Relaxed point defects in Ca3IrC3N3 (P63/m)

Each is one defect in a periodic cell, named by the atoms that it adds and removes. Nearby atoms may have rearranged, and its site needn't be the most stable one. Unless it was free, the lattice is the bulk crystal's, which may come from another functional.

One interstitial Ir atom (C18Ca18Ir7N18, charge -1), loosely relaxed in r2SCAN:
61
Lattice="8.5629 0 -5.0673 -4.2815 7.4157 -5.0673 4.2815 7.4157 5.0673" pbc="T T T"
C 1.949 9.555 -6.462
N 3.373 5.419 -6.372
C 7.402 8.434 -6.355
N 3.153 9.267 -6.373
Ca 5.321 10.165 -6.419
C 3.597 4.216 -6.293
Ca 6.043 5.226 -6.326
Ca 1.581 6.913 -6.335
N 6.548 7.55 -6.342
Ir -0.232 10.504 -3.987
Ca 6.754 2.157 -3.857
Ca -1.567 7.871 -3.861
Ca 2.557 9.525 -3.886
N 6.427 14.649 -3.856
N 9.433 2 -3.83
C 9.147 3.198 -3.838
Ir 0.037 4.918 -3.821
Ir 8.483 4.966 -3.805
C -1.821 5.191 -3.798
C 6.61 5.162 -3.765
N 5.428 5.502 -3.755
C 1.278 6.339 -3.807
C 9.534 6.501 -3.818
N 2.155 7.199 -3.774
Ca 7.067 7.844 -3.822
N 5.303 9.385 -3.834
C 5.005 10.582 -3.83
Ca 7.599 12.099 -3.819
Ir 4.351 12.342 -3.82
C 5.548 13.792 -3.813
Ca 3.32 4.46 -3.505
Ir 4.355 2.211 -1.415
Ir 0.021 9.909 -1.35
C -0.692 11.68 -1.373
C 3.026 0.9 -1.345
Ca 1.54 6.839 -1.293
Ca 9.926 6.955 -1.267
N 6.524 7.474 -1.337
C 7.365 8.374 -1.316
N 3.054 9.209 -1.266
N 11.59 9.311 -1.332
C 1.877 9.564 -1.295
C 10.394 9.613 -1.294
Ir 8.527 9.858 -1.26
Ca 5.277 10.063 -1.293
Ca 1.852 12.633 -1.296
N -1.05 12.856 -1.281
N 2.05 0.142 -1.218
Ca 1.037 2.603 -1.248
Ca 6.009 5.11 -1.196
N 3.258 5.169 -1.081
C 3.633 4.005 -0.658
N 1.775 7.458 1.249
Ca 7.182 7.971 1.227
N 5.275 9.375 1.221
C 4.967 10.567 1.245
C 6.815 5.393 1.276
Ca 3.383 5.62 1.317
N 5.691 5.892 1.291
Ca 2.394 9.706 1.259
N 1.249 12.857 1.264

One interstitial Ir atom (C18Ca18Ir7N18, charge -3), loosely relaxed in r2SCAN:
61
Lattice="8.5629 0 -5.0673 -4.2815 7.4157 -5.0673 4.2815 7.4157 5.0673" pbc="T T T"
N 6.527 7.617 -6.548
Ca 6.128 5.224 -6.356
N 3.266 5.35 -6.362
Ca 5.417 9.966 -6.409
C 3.612 4.165 -6.291
N 3.18 9.203 -6.316
C 1.989 9.571 -6.309
Ca 1.529 6.988 -6.241
C -1.03 8.316 -5.649
Ca 7.26 8.048 -4.135
N 5.472 9.586 -3.861
N 9.245 2.091 -3.831
Ca 6.671 2.265 -3.778
C 0.877 3.278 -3.779
C 9.087 3.313 -3.835
Ir -0.061 4.888 -3.829
C -1.904 4.977 -3.823
Ca 3.146 4.975 -3.792
Ir 8.53 5.097 -3.831
C 6.664 5.38 -3.814
N 5.458 5.622 -3.848
C 0.853 6.681 -3.819
N 2.085 7.165 -3.819
Ca -2.704 7.401 -3.827
Ir -0.209 8.478 -3.821
Ca 2.652 9.543 -3.801
C 5.023 10.743 -3.828
Ca 7.496 11.946 -3.813
Ir 4.304 12.479 -3.802
C 5.567 13.885 -3.772
N 6.49 14.7 -3.805
C -1.041 8.291 -1.995
Ca 1.517 6.981 -1.377
N 6.455 7.627 -1.376
Ir 0.126 9.916 -1.405
Ca 1.121 2.566 -1.274
C 3.558 4.175 -1.304
Ca 5.966 5.339 -1.275
N 3.256 5.391 -1.291
Ca 10.089 6.935 -1.273
C 7.393 8.404 -1.292
N 3.155 9.198 -1.28
N 11.686 9.251 -1.304
C 1.959 9.567 -1.285
C 10.492 9.568 -1.288
C -0.709 11.589 -1.299
Ca 1.802 12.669 -1.295
N -1.008 12.801 -1.252
Ir 4.434 2.523 -1.198
Ir 8.628 9.842 -1.231
Ca 5.334 10.049 -1.225
N 2.248 0.242 -1.097
Ca 3.34 4.738 1.232
C 1.242 6.485 1.24
Ca 2.633 9.604 1.231
C 6.725 5.393 1.251
N 5.522 5.661 1.259
N 2.184 7.274 1.272
N 5.412 9.463 1.304
N 1.116 12.498 1.259
Ca 7.279 8.088 1.583

One interstitial Ir atom (C18Ca18Ir7N18, charge -2, atomic moments summing to 0.6 μB), loosely relaxed in r2SCAN:
61
Lattice="8.5629 0 -5.0673 -4.2815 7.4157 -5.0673 4.2815 7.4157 5.0673" pbc="T T T"
N 6.448 7.59 -6.537
N 3.301 5.35 -6.382
Ca 5.393 9.982 -6.401
C 3.624 4.159 -6.307
Ca 6.134 5.196 -6.349
Ca 1.551 6.971 -6.283
N 3.151 9.242 -6.34
C 1.953 9.569 -6.313
C -1.08 8.257 -5.71
Ca 7.232 8.03 -4.114
N 5.476 9.601 -3.858
N 9.256 2.126 -3.825
Ca 6.677 2.263 -3.794
C 9.106 3.35 -3.825
C 0.893 3.39 -3.778
Ca 3.196 4.937 -3.798
C -1.884 4.973 -3.834
Ir -0.029 5.01 -3.824
Ir 8.563 5.135 -3.823
C 6.694 5.371 -3.804
N 5.48 5.568 -3.828
C 1.04 6.69 -3.821
N 2.243 7.171 -3.815
Ca -2.882 7.4 -3.827
Ir -0.268 8.314 -3.826
Ca 2.586 9.585 -3.804
C 5.018 10.754 -3.832
Ca 7.495 11.909 -3.827
Ir 4.32 12.497 -3.792
C 5.611 13.882 -3.788
N 6.557 14.676 -3.814
C -1.092 8.231 -1.942
Ir 0.073 9.854 -1.468
Ca 1.119 2.61 -1.259
C 3.557 4.136 -1.269
Ca 5.969 5.331 -1.265
N 3.283 5.355 -1.287
Ca 10.096 6.931 -1.274
Ca 1.557 6.973 -1.348
N 6.418 7.631 -1.309
C 7.369 8.398 -1.268
N 3.135 9.306 -1.251
N 11.693 9.314 -1.302
C 1.924 9.596 -1.286
C 10.486 9.583 -1.292
C -0.722 11.551 -1.334
Ca 1.789 12.638 -1.307
Ir 8.618 9.829 -1.241
Ca 5.345 10.089 -1.237
N -0.999 12.762 -1.249
N 2.168 0.217 -1.111
Ir 4.388 2.463 -1.132
Ca 3.335 4.729 1.237
C 1.273 6.527 1.24
Ca 2.69 9.639 1.25
N 1.137 12.46 1.229
C 6.736 5.381 1.251
N 5.527 5.631 1.262
N 2.217 7.314 1.26
N 5.386 9.567 1.302
Ca 7.204 8.073 1.548

One interstitial C atom (C19Ca18Ir6N18, charge +2), loosely relaxed in r2SCAN:
61
Lattice="8.5629 0 -5.0673 -4.2815 7.4157 -5.0673 4.2815 7.4157 5.0673" pbc="T T T"
N 3.126 5.45 -6.396
Ca 1.317 6.987 -6.365
C 2.004 9.641 -6.394
C 3.594 4.338 -6.275
Ca 6.215 5.22 -6.324
N 6.691 7.52 -6.304
N -1.62 7.659 -6.274
C 7.457 8.498 -6.281
N 3.122 9.187 -6.254
Ca 5.352 10.177 -6.309
Ca 7.538 12.285 -3.865
Ca 7.028 2.033 -3.807
C 9.309 3.142 -3.83
C 5.252 3.759 -3.781
C 6.547 4.566 -3.792
Ir 8.507 4.825 -3.783
Ir -0.08 4.901 -3.795
Ca 3.067 4.927 -3.805
C -1.935 5.228 -3.801
N 5.388 5.315 -3.795
N -3.086 5.66 -3.803
C 9.456 6.438 -3.774
C 0.973 6.455 -3.806
N 1.759 7.409 -3.841
Ca 6.799 7.575 -3.849
C 4.974 10.6 -3.765
Ir 4.225 12.331 -3.821
C 5.389 13.796 -3.808
N 6.277 14.65 -3.801
Ca -1.4 7.87 -3.743
N 5.344 9.422 -3.737
Ca 2.478 9.642 -3.75
Ir 4.479 2.746 -1.702
C 3.372 1.222 -1.437
N 6.863 7.647 -1.367
Ca 1.069 2.726 -1.313
C 3.625 4.416 -1.317
Ca 6.257 5.288 -1.278
Ca 9.936 6.974 -1.264
N 11.68 9.196 -1.347
N 3.032 9.262 -1.262
C 1.861 9.657 -1.263
Ir 0.011 10.009 -1.274
C -0.686 11.758 -1.301
Ca 1.826 12.75 -1.266
N -1.049 12.943 -1.279
N 3.151 5.529 -1.206
Ca 1.271 7.037 -1.228
C 10.55 9.622 -1.207
Ca 5.27 10.088 -1.248
C 7.612 8.598 -1.133
Ir 8.737 10.092 -0.825
N 1.133 1.97 1.186
N 5.508 5.73 1.25
Ca 2.49 9.562 1.225
Ca 3.217 5.115 1.318
C 6.657 5.277 1.261
N 1.77 7.33 1.304
Ca 7.106 7.903 1.254
N 5.295 9.4 1.255
C 4.939 10.584 1.259

One interstitial C atom (C19Ca18Ir6N18, charge +4), relaxed in r2SCAN:
61
Lattice="8.5629 0 -5.0673 -4.2815 7.4157 -5.0673 4.2815 7.4157 5.0673" pbc="T T T"
C 3.593 4.216 -6.359
C 7.415 8.434 -6.386
N 3.004 9.4 -6.428
Ca 5.276 10.264 -6.368
Ca 6.13 5.089 -6.336
N 3.226 5.399 -6.348
Ca 1.39 6.859 -6.315
N 6.675 7.494 -6.254
C 1.832 9.626 -6.283
N 7.437 12.731 -6.249
Ca 6.861 2.149 -3.905
Ca 3.259 4.863 -3.907
N 5.346 9.434 -3.879
N 9.471 1.963 -3.807
C 9.255 3.177 -3.809
C 0.771 3.271 -3.786
Ir 8.585 4.932 -3.8
Ir -0.02 4.973 -3.803
C 6.717 5.113 -3.783
C -1.885 5.164 -3.831
N 5.524 5.421 -3.759
C 1.176 6.423 -3.801
N 2.124 7.211 -3.794
Ca -1.714 7.741 -3.806
Ca 2.729 9.464 -3.799
C 0.008 9.894 -3.784
C 5.032 10.631 -3.831
Ir 4.251 12.332 -3.809
C 5.338 13.861 -3.778
Ca 6.963 7.756 -3.724
Ca 7.512 12.349 -3.718
N 6.192 14.75 -3.743
Ir 0.003 9.892 -1.91
N 2.399 0.114 -1.376
N 3.175 5.297 -1.362
Ca 0.963 2.769 -1.255
Ca 1.318 6.86 -1.299
Ca 9.892 6.974 -1.265
N 6.547 7.521 -1.288
C 7.396 8.424 -1.298
N 11.627 9.316 -1.282
C 1.838 9.62 -1.315
C 10.422 9.607 -1.292
Ir 8.567 9.888 -1.285
Ca 5.369 10.18 -1.269
C -0.691 11.616 -1.316
Ca 1.961 12.558 -1.301
C 3.163 1.03 -1.221
C 3.599 4.181 -1.216
Ca 6.195 5.204 -1.247
N 3.017 9.413 -1.181
Ir 4.293 2.478 -0.585
C 1.114 6.452 1.241
N 2 7.316 1.192
Ca 7.012 7.816 1.157
N 1.209 12.927 1.184
Ca 3.278 5.042 1.266
C 6.68 5.232 1.262
N 5.524 5.661 1.271
N 5.402 9.504 1.311
Ca 2.661 9.553 1.352

One interstitial C atom (C19Ca18Ir6N18, charge -4), loosely relaxed in r2SCAN:
61
Lattice="8.5629 0 -5.0673 -4.2815 7.4157 -5.0673 4.2815 7.4157 5.0673" pbc="T T T"
N 7.21 2.4 -6.417
C 3.495 4.335 -6.431
N 3.243 5.544 -6.442
N -1.523 7.4 -6.42
N 6.415 7.454 -6.447
C 7.336 8.277 -6.439
N 3.187 9.237 -6.445
C 2.017 9.63 -6.437
N 7.171 12.465 -6.416
Ca 6.161 5.092 -6.311
Ca 1.329 6.955 -6.314
Ca 5.363 10.195 -6.31
Ca 7.283 1.825 -3.892
Ca -2.049 7.61 -3.896
Ca 7.616 12.816 -3.892
C 9.398 3.471 -3.812
Ca 3.356 4.713 -3.798
Ir 0.181 4.86 -3.825
C -1.693 4.964 -3.814
Ir 8.554 5.148 -3.811
C 6.688 5.348 -3.828
N 5.487 5.638 -3.826
C 1.298 6.372 -3.823
N 2.151 7.265 -3.819
Ca 7.084 7.955 -3.809
N 5.23 9.345 -3.826
Ca 2.41 9.581 -3.799
C 4.869 10.526 -3.826
Ir 4.109 12.244 -3.819
C 5.138 13.814 -3.811
C 3.426 1.021 -1.258
Ca 6.162 5.259 -1.266
Ca 1.483 6.884 -1.264
N 6.417 7.572 -1.253
C 10.259 9.87 -1.257
Ir 8.387 9.975 -1.25
Ca 5.21 10.12 -1.27
C -0.832 11.365 -1.262
Ca 0.951 2.023 -1.18
Ir 4.458 2.587 -1.24
C 3.701 4.307 -1.245
N 3.339 5.488 -1.244
Ca 10.616 7.223 -1.168
C 7.269 8.465 -1.249
N 3.086 9.194 -1.244
C 1.886 9.485 -1.244
Ir 0.014 9.688 -1.248
Ca 1.283 13.005 -1.18
C 0.006 0.003 -0.006
Ca 3.209 4.639 1.24
Ca 7.24 7.879 1.242
Ca 2.407 9.744 1.238
N 1.393 2.37 1.342
N 1.356 12.433 1.346
C 6.551 5.208 1.366
N 5.381 5.601 1.375
C 1.23 6.558 1.368
N 2.15 7.381 1.378
N 10.087 7.435 1.352
N 5.327 9.289 1.374
C 5.072 10.498 1.363

One interstitial C atom (C19Ca18Ir6N18, charge -1, atomic moments summing to 0.5 μB), loosely relaxed in r2SCAN:
61
Lattice="8.5629 0 -5.0673 -4.2815 7.4157 -5.0673 4.2815 7.4157 5.0673" pbc="T T T"
N 6.754 7.455 -6.368
Ca 5.432 10.182 -6.379
C 3.564 4.203 -6.327
Ca 6.216 5.142 -6.326
N 3.075 5.336 -6.335
Ca 1.37 6.954 -6.345
N -1.939 7.512 -6.318
N 3.148 9.375 -6.239
C 1.941 9.637 -6.225
N 4.593 6.822 -3.856
Ca 6.595 2.382 -3.764
C 9.191 3.148 -3.814
Ir -0.148 4.774 -3.828
Ca 3.176 4.832 -3.8
Ir 8.558 4.905 -3.775
C 6.479 5.096 -3.787
C -1.986 5.191 -3.815
N -3.119 5.664 -3.803
C 5.506 5.97 -3.813
C 0.915 6.31 -3.816
N 1.669 7.278 -3.815
Ca -1.43 7.849 -3.808
Ca 7.154 7.86 -3.815
Ca 3.316 8.859 -3.817
N 5.67 9.683 -3.834
C 5.141 10.806 -3.818
Ca 7.558 12.153 -3.812
Ir 4.311 12.474 -3.822
C 5.48 13.949 -3.809
N 6.371 14.796 -3.79
N 3.165 9.192 -1.377
C 1.983 9.559 -1.405
C 3.184 1.005 -1.274
Ir 4.351 2.475 -1.302
Ca 1.046 2.614 -1.268
C 3.594 4.203 -1.294
N 3.096 5.334 -1.294
Ca 1.365 6.92 -1.268
Ca 10.102 6.988 -1.277
N 6.639 7.5 -1.281
C -1.017 8.402 -1.281
C 7.464 8.414 -1.283
N 11.66 9.251 -1.291
C 10.48 9.598 -1.284
Ir 0.129 9.894 -1.26
Ir 8.621 9.899 -1.253
Ca 5.371 10.15 -1.255
C -0.633 11.614 -1.284
Ca 1.851 12.601 -1.307
N -1.066 12.775 -1.286
Ca 6.268 5.123 -1.24
Ca 3.274 4.877 1.241
Ca 2.427 9.516 1.195
N 1.126 2.018 1.273
C 6.719 5.304 1.265
N 5.528 5.603 1.262
C 1.08 6.418 1.275
N 2.052 7.202 1.258
Ca 7.151 7.907 1.254
N 5.302 9.306 1.263
C 4.906 10.471 1.267

One interstitial C atom (C19Ca18Ir6N18, charge -3, atomic moments summing to 0.5 μB), loosely relaxed in r2SCAN:
61
Lattice="8.5629 0 -5.0673 -4.2815 7.4157 -5.0673 4.2815 7.4157 5.0673" pbc="T T T"
N 7.202 2.415 -6.423
C 3.495 4.319 -6.429
N 3.261 5.53 -6.449
N -1.664 7.426 -6.38
N 6.42 7.459 -6.425
C 7.344 8.279 -6.422
N 3.176 9.281 -6.446
C 1.995 9.636 -6.434
N 7.165 12.47 -6.416
Ca 6.156 5.089 -6.308
Ca 1.345 6.94 -6.333
Ca 5.36 10.204 -6.309
Ca 7.256 1.913 -3.883
Ca -2.014 7.624 -3.85
Ca 7.639 12.709 -3.877
C 9.406 3.465 -3.807
Ca 3.355 4.695 -3.811
Ir 0.187 4.879 -3.827
C -1.684 4.972 -3.814
Ir 8.557 5.134 -3.821
C 6.691 5.337 -3.816
N 5.491 5.619 -3.814
C 1.316 6.38 -3.829
N 2.163 7.275 -3.827
Ca 7.077 7.951 -3.801
N 5.228 9.381 -3.823
Ca 2.415 9.588 -3.81
C 4.877 10.563 -3.816
Ir 4.145 12.29 -3.81
C 5.212 13.832 -3.839
Ir 4.423 2.544 -1.25
C 3.691 4.273 -1.256
Ca 6.153 5.247 -1.26
Ca 1.49 6.884 -1.267
N 3.078 9.216 -1.256
C 1.877 9.498 -1.255
C 10.25 9.862 -1.257
Ca 5.215 10.14 -1.26
C -0.838 11.37 -1.264
C 3.357 1.002 -1.232
Ca 0.929 2.124 -1.192
N 3.34 5.455 -1.248
Ca 10.582 7.212 -1.221
N 6.405 7.562 -1.242
C 7.253 8.456 -1.24
Ir 0.011 9.7 -1.245
Ir 8.38 9.957 -1.241
Ca 1.311 12.923 -1.189
C 0.002 0.001 -0.001
Ca 3.207 4.632 1.239
Ca 2.412 9.745 1.238
N 1.403 2.365 1.346
N 10.233 7.407 1.309
Ca 7.224 7.895 1.262
C 6.573 5.199 1.363
N 5.392 5.553 1.375
C 1.224 6.556 1.352
N 2.148 7.376 1.355
N 5.307 9.304 1.378
C 5.072 10.516 1.358
N 1.365 12.42 1.352

One interstitial N atom (C18Ca18Ir6N19, charge +1), loosely relaxed in r2SCAN:
61
Lattice="8.5629 0 -5.0673 -4.2815 7.4157 -5.0673 4.2815 7.4157 5.0673" pbc="T T T"
N 3.027 9.222 -6.45
N 3.254 5.395 -6.36
C 1.869 9.582 -6.355
C 3.592 4.206 -6.336
Ca 6.093 5.203 -6.341
Ca 1.461 6.918 -6.345
C 7.386 8.409 -6.331
Ca 5.246 10.073 -6.33
N 6.526 7.557 -6.225
N 7.556 12.808 -6.214
Ca 6.845 2.13 -3.867
Ca 3.288 4.843 -3.867
N 9.535 1.928 -3.812
C 9.29 3.136 -3.801
Ir 8.608 4.897 -3.806
Ir 0.006 5.02 -3.803
C -1.868 5.225 -3.808
C 6.751 5.16 -3.81
N 5.553 5.468 -3.809
C 1.207 6.479 -3.8
N 2.139 7.285 -3.809
Ca 7.124 7.82 -3.751
Ca -1.305 8.041 -3.809
N 5.48 9.498 -3.813
Ca 2.247 9.678 -3.808
N 0.001 9.888 -3.812
C 4.976 10.62 -3.809
Ca 7.488 12.164 -3.752
Ir 4.206 12.34 -3.815
C 5.37 13.811 -3.803
N 6.237 14.692 -3.794
Ir 0.005 9.883 -1.506
N 2.202 0.188 -1.385
N 3.32 5.411 -1.387
C 3.084 1.02 -1.29
Ca 0.976 2.702 -1.286
C 3.612 4.236 -1.285
Ca 6.116 5.233 -1.284
Ca 1.494 6.923 -1.264
Ca 10.012 6.942 -1.268
N 6.511 7.553 -1.292
C 7.391 8.42 -1.271
N 11.623 9.273 -1.291
C 1.874 9.607 -1.259
C 10.431 9.601 -1.268
Ir 8.573 9.88 -1.256
Ca 5.291 10.106 -1.276
C -0.693 11.639 -1.266
Ca 1.805 12.68 -1.262
Ir 4.288 2.473 -1.054
N 3.041 9.285 -1.145
Ca 7.004 7.846 1.198
Ca 3.335 4.514 1.26
C 6.624 5.223 1.267
N 5.457 5.619 1.262
C 1.163 6.415 1.263
N 1.895 7.403 1.257
N 5.354 9.516 1.262
Ca 2.521 9.672 1.32
C 5.003 10.702 1.255
N 1.192 12.787 1.254

One interstitial N atom (C18Ca18Ir6N19, charge +3), loosely relaxed in r2SCAN:
61
Lattice="8.5629 0 -5.0673 -4.2815 7.4157 -5.0673 4.2815 7.4157 5.0673" pbc="T T T"
C 3.529 4.306 -6.399
N -1.712 7.342 -6.361
N 3.025 9.452 -6.368
Ca 5.345 10.149 -6.358
N 7.324 1.979 -6.322
Ca 6.046 5.239 -6.267
N 3.095 5.441 -6.344
Ca 1.205 6.926 -6.319
N 6.627 7.527 -6.336
C 7.429 8.466 -6.327
N 7.516 12.885 -6.297
C 1.837 9.647 -6.231
Ca 7.008 7.685 -3.86
Ca 7.555 12.119 -3.875
N 9.522 1.947 -3.821
Ca 6.819 2.29 -3.811
C 9.257 3.15 -3.808
N 5.56 4.264 -3.794
Ir -0.029 4.929 -3.783
Ir 8.676 4.933 -3.818
Ca 3.265 4.968 -3.808
C 6.74 4.993 -3.819
N -3.075 5.552 -3.769
N 5.534 5.804 -3.769
C 1.083 6.435 -3.787
N 1.948 7.313 -3.82
N 5.334 9.343 -3.774
C 5.018 10.528 -3.804
Ir 4.318 12.284 -3.806
C 5.232 13.928 -3.815
C -1.898 5.193 -3.749
Ca -1.558 7.82 -3.725
Ca 2.571 9.566 -3.721
Ca 6.135 5.114 -1.352
C 10.428 9.656 -1.383
Ir 8.546 9.966 -1.401
Ca 0.993 2.893 -1.265
N 3.181 5.456 -1.309
Ca 9.923 6.942 -1.291
Ca 1.332 7.006 -1.262
C 7.503 8.392 -1.325
N 3.071 9.355 -1.254
C 1.868 9.649 -1.271
Ir 0.016 9.952 -1.274
Ca 5.299 10.186 -1.26
C -0.683 11.705 -1.276
C 3.155 0.986 -1.216
C 3.563 4.311 -1.189
N 6.902 7.341 -1.245
Ca 1.898 12.494 -1.245
Ir 4.234 2.534 -1.106
C 6.739 5.188 1.246
N 5.582 5.591 1.232
Ca 2.576 9.616 1.188
Ca 3.311 4.96 1.348
C 1.168 6.482 1.256
N 2.052 7.345 1.274
N 9.986 7.649 1.265
Ca 7.123 7.795 1.256
N 5.505 9.493 1.259
C 5.064 10.647 1.267

One interstitial N atom (C18Ca18Ir6N19, charge -1), loosely relaxed in r2SCAN:
61
Lattice="8.5629 0 -5.0673 -4.2815 7.4157 -5.0673 4.2815 7.4157 5.0673" pbc="T T T"
N 3.259 5.407 -6.356
Ca 1.468 6.935 -6.354
N 3.047 9.208 -6.436
C 1.882 9.582 -6.423
C 3.586 4.215 -6.336
Ca 6.072 5.267 -6.342
N 6.504 7.569 -6.274
Ca 5.277 10.011 -6.308
C 7.401 8.419 -6.25
N -0.001 9.865 -4.132
Ca 6.81 2.145 -3.854
Ca 3.298 4.819 -3.853
N 9.539 1.933 -3.809
C 9.279 3.138 -3.794
Ir 8.599 4.9 -3.832
Ir 0.012 5.003 -3.818
C 6.746 5.207 -3.814
C -1.861 5.274 -3.792
N -3.073 5.471 -3.778
N 5.551 5.526 -3.821
C 1.206 6.464 -3.792
N 2.128 7.283 -3.806
Ca 7.143 7.865 -3.783
Ca -1.259 8.098 -3.781
N 5.376 9.445 -3.777
Ca 2.158 9.69 -3.78
C 4.924 10.586 -3.791
Ca 7.521 12.131 -3.783
Ir 4.216 12.342 -3.811
C 5.402 13.795 -3.81
N 6.27 14.677 -3.813
N 2.186 0.175 -1.376
C 3.084 1.006 -1.366
C 3.608 4.251 -1.354
N 3.335 5.444 -1.365
Ir 4.287 2.476 -1.295
Ca 0.983 2.672 -1.291
Ca 6.099 5.235 -1.294
Ca 10.08 6.938 -1.269
N 6.515 7.554 -1.284
C 7.392 8.425 -1.269
N 11.616 9.276 -1.285
C 10.426 9.61 -1.268
Ca 5.247 10.059 -1.274
Ca 1.541 6.988 -1.235
N 3.048 9.251 -1.195
C 1.867 9.617 -1.177
Ir 8.569 9.889 -1.237
C -0.693 11.64 -1.181
Ca 1.737 12.68 -1.243
N -0.978 12.844 -1.195
Ir 0.005 9.893 -1.078
Ca 7.024 7.857 1.206
Ca 3.363 4.42 1.286
C 6.634 5.218 1.271
N 5.461 5.599 1.255
C 1.21 6.387 1.284
N 1.972 7.349 1.294
N 5.306 9.478 1.252
Ca 2.472 9.662 1.285
C 4.969 10.668 1.253

One interstitial N atom (C18Ca18Ir6N19, charge -3), loosely relaxed in r2SCAN:
61
Lattice="8.5629 0 -5.0673 -4.2815 7.4157 -5.0673 4.2815 7.4157 5.0673" pbc="T T T"
N 3.266 5.558 -6.467
N 6.415 7.458 -6.464
N 3.211 9.228 -6.47
N 7.219 2.355 -6.397
C 3.508 4.349 -6.442
N -1.55 7.431 -6.396
C 7.344 8.268 -6.444
C 2.045 9.627 -6.445
N 7.23 12.482 -6.39
Ca 6.209 5.082 -6.314
Ca 1.324 6.93 -6.312
Ca 5.367 10.228 -6.315
N -4.27 7.416 -5.06
Ca 7.325 1.795 -3.89
Ca -2.085 7.608 -3.888
Ca 7.662 12.859 -3.883
C 9.393 3.468 -3.828
Ca 3.379 4.682 -3.796
Ir 0.191 4.849 -3.819
C -1.672 4.981 -3.83
Ir 8.579 5.151 -3.809
C 6.71 5.372 -3.82
N 5.507 5.634 -3.823
C 1.331 6.349 -3.818
N 2.159 7.26 -3.817
Ca 7.113 7.98 -3.8
N 5.24 9.363 -3.825
Ca 2.393 9.572 -3.801
C 4.856 10.532 -3.823
Ir 4.119 12.264 -3.814
C 5.172 13.804 -3.831
Ca 6.206 5.256 -1.262
Ca 1.487 6.857 -1.259
Ca 5.217 10.156 -1.26
C 3.43 1.035 -1.23
Ca 0.935 1.967 -1.176
Ir 4.484 2.578 -1.237
C 3.742 4.307 -1.238
N 3.357 5.476 -1.237
Ca 10.679 7.231 -1.178
N 6.437 7.575 -1.24
C 7.266 8.485 -1.241
N 3.088 9.206 -1.239
C 1.884 9.467 -1.241
Ir 0.015 9.686 -1.237
C 10.266 9.854 -1.23
Ir 8.403 9.986 -1.239
C -0.797 11.368 -1.23
Ca 1.274 13.051 -1.171
N 1.367 2.354 1.331
Ca 3.228 4.609 1.254
N 10.153 7.408 1.336
Ca 7.275 7.911 1.255
Ca 2.392 9.752 1.256
N 1.376 12.481 1.337
C 6.553 5.21 1.383
N 5.387 5.609 1.409
C 1.255 6.569 1.382
N 2.184 7.379 1.401
N 5.33 9.276 1.406
C 5.089 10.486 1.382

Ca in place of one Ir atom (C18Ca19Ir5N18, charge +1), loosely relaxed in r2SCAN:
60
Lattice="8.5629 0 -5.0673 -4.2815 7.4157 -5.0673 4.2815 7.4157 5.0673" pbc="T T T"
C 3.518 4.284 -6.413
Ca 6.061 5.137 -6.413
N 3.327 5.502 -6.409
Ca 1.429 6.91 -6.432
N 6.749 7.315 -6.253
N 2.946 9.186 -6.348
Ca 5.275 9.272 -6.296
C 1.758 9.517 -6.34
N 7.31 2.336 -6.238
Ir 4.266 12.367 -3.982
C 5.438 13.871 -3.984
Ca 3.278 4.762 -3.869
Ir 0.031 4.964 -3.885
C -1.839 5.193 -3.902
N 5.698 5.231 -3.866
Ca -1.38 7.82 -3.858
N 5.358 9.427 -3.854
Ca 2.479 9.656 -3.866
C 5.007 10.614 -3.949
Ca 7.499 12.096 -3.905
C 1.212 6.433 -3.837
N 2.082 7.309 -3.814
Ca 7.196 7.83 -3.75
Ca 6.666 2.384 -3.745
C 9.362 3.106 -3.453
C 6.853 5.123 -3.457
C 9.807 6.651 -3.468
Ca 8.856 4.963 -2.032
C 1.854 9.714 -1.35
C -0.855 11.524 -1.365
Ca 1.672 12.594 -1.359
N -1.17 12.732 -1.395
N 2.132 0.091 -1.324
C 3.027 0.93 -1.326
Ir 4.196 2.416 -1.317
Ca 1.028 2.736 -1.257
C 3.444 4.121 -1.313
N 3.124 5.328 -1.267
Ca 1.553 7.066 -1.295
N 6.464 7.599 -1.301
C -0.989 8.251 -1.265
C 7.326 8.486 -1.301
N 3.041 9.374 -1.342
Ir -0.02 9.839 -1.326
Ir 8.502 9.95 -1.321
C 10.35 9.895 -1.258
Ca 5.257 10.107 -1.346
Ca 5.619 5.442 -1.184
Ca 10.814 7.434 -1.239
N 1.073 1.975 1.213
Ca 3.22 4.59 1.228
C 6.677 5.18 1.179
N 10.54 7.379 1.181
N 2.008 7.494 1.162
Ca 7.108 7.882 1.192
Ca 2.404 9.852 1.187
C 4.979 10.614 1.229
N 1.22 12.821 1.178
N 5.455 5.406 1.251
N 5.265 9.417 1.266
